Relaxed structures: Fm-3m Pt(111) on Pm-3m TiRu(111)

7 cells of Pt(111) on 3 of TiRu(111), with [2-31] along [1-21]; the film is strained by +1.9% and +1.9% in the plane and −2.3% along its normal. The learned potential PET-MAD placed the film on the substrate, for up to three pairs of terminations. DFT then relaxed up to 6 Å on each side of the interface, with the rest of the substrate held and the rest of the film rigid, and the same atoms of each slab alone.

The interface (Pt42Ru21Ti21), relaxed in r2SCAN+rVV10:
84
Lattice="0 7.5043 0 -6.4989 -3.7521 0 0 0 38.4" pbc="T T F"
Ru -6.497 1.251 7.141
Ru -2.164 1.251 7.141
Ru -4.33 5.003 7.141
Ti -4.333 -0.004 7.761
Ti -2.167 3.748 7.761
Ti -0.001 7.5 7.761
Ru -2.167 -1.251 8.701
Ru -4.333 2.502 8.701
Ru -0.001 2.502 8.701
Ti -2.167 1.249 9.477
Ti -4.333 5.001 9.477
Ti 0 5.001 9.477
Ru -4.333 -0.001 10.416
Ru -2.166 3.751 10.416
Ru 0 7.503 10.416
Ti -2.167 -1.251 11.273
Ti -4.333 2.501 11.273
Ti 0 2.501 11.273
Ru -4.333 -2.501 12.18
Ru -2.166 1.251 12.18
Ru 0 5.003 12.18
Ti -4.333 0 13.065
Ti 0 0 13.065
Ti -2.166 3.752 13.065
Ru -6.496 -1.251 13.941
Ru -2.168 -1.247 13.94
Ru -4.335 2.499 13.94
Ti -4.335 -2.498 14.819
Ti -2.167 1.249 14.819
Ti -6.497 1.251 14.82
Ru -4.333 0.001 15.729
Ru -0.001 0.001 15.714
Ru -2.167 3.753 15.652
Ti -6.446 -1.288 16.57
Ti -2.16 -1.184 16.567
Ti -4.394 2.474 16.566
Ru -4.354 -2.494 17.44
Ru -2.163 1.23 17.441
Ru -6.481 1.267 17.442
Ti -2.171 3.753 18.148
Ti -4.334 0 18.776
Ti -0.003 0.004 18.879
Pt -4.183 2.571 19.059
Pt -0.145 2.607 19.065
Pt -2.184 6.084 19.058
Pt -4.56 -2.343 20.194
Pt -2.19 0.978 20.197
Pt -6.256 1.369 20.202
Pt -2.171 3.753 20.621
Pt 0 0.006 21.587
Pt -5.605 -1.041 22.347
Pt -2.808 -0.551 22.353
Pt -4.627 1.636 22.359
Pt -1.775 2.026 22.548
Pt -0.886 4.98 22.549
Pt -3.865 4.289 22.55
Pt -5.352 -2.658 24.641
Pt -4.348 0.009 24.622
Pt -1.532 0.471 24.646
Pt -6.15 2.221 24.641
Pt -0.621 3.249 24.648
Pt -3.398 2.672 24.653
Pt -2.51 5.369 24.656
Pt -4.036 -1.596 26.848
Pt -5.893 0.548 26.848
Pt -3.108 1.084 26.848
Pt -0.322 1.62 26.848
Pt -4.965 3.228 26.848
Pt -2.179 3.764 26.848
Pt -1.251 6.444 26.848
Pt -5.587 -1.061 29.042
Pt -2.801 -0.525 29.042
Pt -0.016 0.011 29.042
Pt -4.658 1.619 29.042
Pt -1.873 2.155 29.042
Pt -3.73 4.299 29.042
Pt -0.945 4.835 29.042
Pt -5.283 -2.67 31.275
Pt -4.354 0.01 31.275
Pt -1.569 0.546 31.275
Pt -6.211 2.154 31.275
Pt -3.426 2.69 31.275
Pt -0.641 3.226 31.275
Pt -2.498 5.371 31.275

The strained slab of Fm-3m Pt(111) alone (Pt42), relaxed in r2SCAN+rVV10:
42
Lattice="0 7.5043 0 -6.4989 -3.7521 0 0 0 25.6" pbc="T T F"
Pt -4.037 -1.595 7.296
Pt -5.894 0.549 7.296
Pt -3.109 1.085 7.296
Pt -0.323 1.621 7.296
Pt -4.965 3.229 7.296
Pt -2.18 3.765 7.296
Pt -1.252 6.445 7.296
Pt -5.587 -1.06 9.532
Pt -2.802 -0.524 9.532
Pt -0.017 0.012 9.532
Pt -4.659 1.62 9.532
Pt -1.874 2.156 9.532
Pt -3.73 4.3 9.532
Pt -0.945 4.837 9.532
Pt -5.275 -2.666 11.716
Pt -4.346 0.014 11.716
Pt -1.561 0.55 11.716
Pt -6.203 2.158 11.716
Pt -3.418 2.694 11.716
Pt -0.633 3.23 11.716
Pt -2.49 5.374 11.716
Pt -4.037 -1.596 13.898
Pt -5.894 0.548 13.898
Pt -3.109 1.084 13.898
Pt -0.323 1.62 13.898
Pt -4.965 3.228 13.898
Pt -2.18 3.764 13.898
Pt -1.252 6.444 13.898
Pt -5.588 -1.061 16.092
Pt -2.802 -0.525 16.092
Pt -0.017 0.011 16.092
Pt -4.659 1.619 16.092
Pt -1.874 2.155 16.092
Pt -3.731 4.3 16.092
Pt -0.946 4.836 16.092
Pt -5.284 -2.67 18.325
Pt -4.355 0.011 18.325
Pt -1.57 0.547 18.325
Pt -6.212 2.155 18.325
Pt -3.427 2.691 18.325
Pt -0.642 3.227 18.325
Pt -2.498 5.371 18.325

The interface (Pt42Ru21Ti21), relaxed in r2SCAN+rVV10:
84
Lattice="0 7.5043 0 -6.4989 -3.7521 0 0 0 38.4" pbc="T T F"
Ti -4.333 2.5 7.104
Ti 0 2.5 7.104
Ti -2.166 6.252 7.104
Ru -2.166 1.249 7.956
Ru -4.333 5.001 7.956
Ru 0 5.001 7.956
Ti -4.332 0.001 8.65
Ti 0 0.001 8.65
Ti -2.166 3.753 8.65
Ru -2.167 -1.252 9.605
Ru -4.334 2.501 9.605
Ru -0.001 2.501 9.605
Ti -4.333 -2.501 10.461
Ti -2.166 1.251 10.461
Ti 0 5.003 10.461
Ru -4.332 -0.001 11.369
Ru 0 0 11.369
Ru -2.166 3.752 11.369
Ti -2.166 -1.251 12.253
Ti -4.333 2.501 12.253
Ti 0 2.501 12.253
Ru -4.333 -2.501 13.137
Ru -2.166 1.251 13.137
Ru 0 5.003 13.137
Ti 0.001 0 14.033
Ti -4.332 0 14.054
Ti -2.166 3.752 14.05
Ru -4.341 2.528 14.882
Ru -0.017 2.48 14.882
Ru -2.139 6.248 14.882
Ti -4.327 -2.464 15.782
Ti -6.467 1.227 15.782
Ti -2.202 1.236 15.782
Ru -4.331 0.001 16.55
Ru -2.165 3.752 16.601
Ru -6.496 3.752 16.666
Ti -0.135 2.445 17.699
Ti -4.31 2.649 17.702
Ti -2.048 6.163 17.699
Ru -4.383 -2.302 18.171
Ru -2.306 1.107 18.172
Ru -6.303 1.201 18.171
Pt -6.492 3.751 19.517
Pt -5.64 -0.916 20.093
Pt -2.883 -0.674 20.095
Pt -4.471 1.589 20.096
Pt -1.731 2.215 20.346
Pt -3.71 4.141 20.341
Pt -1.058 4.89 20.341
Pt -5.371 -2.645 22.343
Pt -1.519 0.421 22.346
Pt -6.105 2.223 22.34
Pt -4.33 0 22.445
Pt -3.341 2.603 22.507
Pt -0.585 3.308 22.507
Pt -2.571 5.341 22.505
Pt -0.32 1.598 24.621
Pt -4.953 3.227 24.62
Pt -1.223 6.425 24.621
Pt -4.068 -1.623 24.671
Pt -5.865 0.578 24.671
Pt -3.064 1.036 24.672
Pt -2.165 3.75 24.7
Pt -5.572 -1.074 26.847
Pt -2.787 -0.538 26.847
Pt -4.644 1.606 26.847
Pt -1.859 2.142 26.847
Pt -3.716 4.286 26.847
Pt -0.93 4.822 26.847
Pt -0.002 7.502 26.847
Pt -5.266 -2.683 29.041
Pt -4.338 -0.003 29.041
Pt -1.553 0.533 29.041
Pt -6.195 2.141 29.041
Pt -3.409 2.677 29.041
Pt -0.624 3.213 29.041
Pt -2.481 5.357 29.041
Pt -4.034 -1.612 31.274
Pt -5.891 0.532 31.274
Pt -3.105 1.068 31.274
Pt -0.32 1.604 31.274
Pt -4.962 3.212 31.274
Pt -2.177 3.748 31.274
Pt -1.249 6.428 31.274
